Relaxed crystal structures

MgAl2Se2S2 (R-3m), relaxed in r2SCAN+rVV10:
{"group": "R-3m", "cell": {"a": 3.799, "c": 37.66}, "sites": [["Mg", "3a", 0, 0, 0], ["Al", "6c", 0, 0, 0.2403], ["Se", "6c", 0, 0, 0.1218], ["S", "6c", 0, 0, 0.2977]]}

Mg9Se8I2 (R-3m), relaxed in r2SCAN+rVV10:
{"group": "R-3m", "cell": {"a": 3.896, "c": 96.47}, "sites": [["Mg", "3a", 0, 0, 0], ["Se", "6c", 0, 0, 0.6829], ["Mg", "6c", 0, 0, 0.3658], ["Se", "6c", 0, 0, 0.0487], ["Mg", "6c", 0, 0, 0.7316], ["Se", "6c", 0, 0, 0.4145], ["Mg", "6c", 0, 0, 0.0974], ["Se", "6c", 0, 0, 0.7803], ["Mg", "6c", 0, 0, 0.4632], ["I", "6c", 0, 0, 0.1481]]}

Mg9Se8Br2 (R-3m), relaxed in r2SCAN+rVV10:
{"group": "R-3m", "cell": {"a": 3.854, "c": 94.274}, "sites": [["Mg", "3a", 0, 0, 0], ["Se", "6c", 0, 0, 0.6834], ["Mg", "6c", 0, 0, 0.3667], ["Se", "6c", 0, 0, 0.0501], ["Mg", "6c", 0, 0, 0.7335], ["Se", "6c", 0, 0, 0.4169], ["Mg", "6c", 0, 0, 0.1002], ["Se", "6c", 0, 0, 0.7836], ["Mg", "6c", 0, 0, 0.467], ["Br", "6c", 0, 0, 0.1495]]}

Mg9Se8I2 (P-3m1), relaxed in r2SCAN+rVV10:
{"group": "P-3m1", "cell": {"a": 3.873, "c": 32.616}, "sites": [["Mg", "1a", 0, 0, 0], ["Se", "2d", "1/3", "2/3", 0.0488], ["Mg", "2c", 0, 0, 0.0977], ["Se", "2d", "2/3", "1/3", 0.1465], ["Mg", "2c", 0, 0, 0.1954], ["Se", "2d", "1/3", "2/3", 0.2442], ["Mg", "2c", 0, 0, 0.2931], ["Se", "2d", "2/3", "1/3", 0.3419], ["Mg", "2c", 0, 0, 0.3909], ["I", "2d", "1/3", "2/3", 0.4449]]}

Mg9Se8I2 (P-3m1), relaxed in r2SCAN:
{"group": "P-3m1", "cell": {"a": 3.889, "c": 32.98}, "sites": [["Mg", "1a", 0, 0, 0], ["Se", "2d", "1/3", "2/3", 0.0484], ["Mg", "2c", 0, 0, 0.0969], ["Se", "2d", "2/3", "1/3", 0.1453], ["Mg", "2c", 0, 0, 0.1937], ["Se", "2d", "1/3", "2/3", 0.2422], ["Mg", "2c", 0, 0, 0.2906], ["Se", "2d", "2/3", "1/3", 0.339], ["Mg", "2c", 0, 0, 0.3876], ["I", "2d", "1/3", "2/3", 0.441]]}

Mg9Se8I2 (P-4m2), relaxed in r2SCAN+rVV10:
{"group": "P-4m2", "cell": {"a": 4.21, "c": 30.15}, "sites": [["Mg", "1a", 0, 0, 0], ["Se", "2g", 0, 0.5, 0.0489], ["Mg", "2f", 0.5, 0.5, 0.0977], ["Se", "2g", 0, 0.5, 0.8534], ["Mg", "2e", 0, 0, 0.1954], ["Se", "2g", 0, 0.5, 0.2443], ["Mg", "2f", 0.5, 0.5, 0.2931], ["Se", "2g", 0, 0.5, 0.658], ["Mg", "2e", 0, 0, 0.3911], ["I", "2g", 0, 0.5, 0.4485]]}
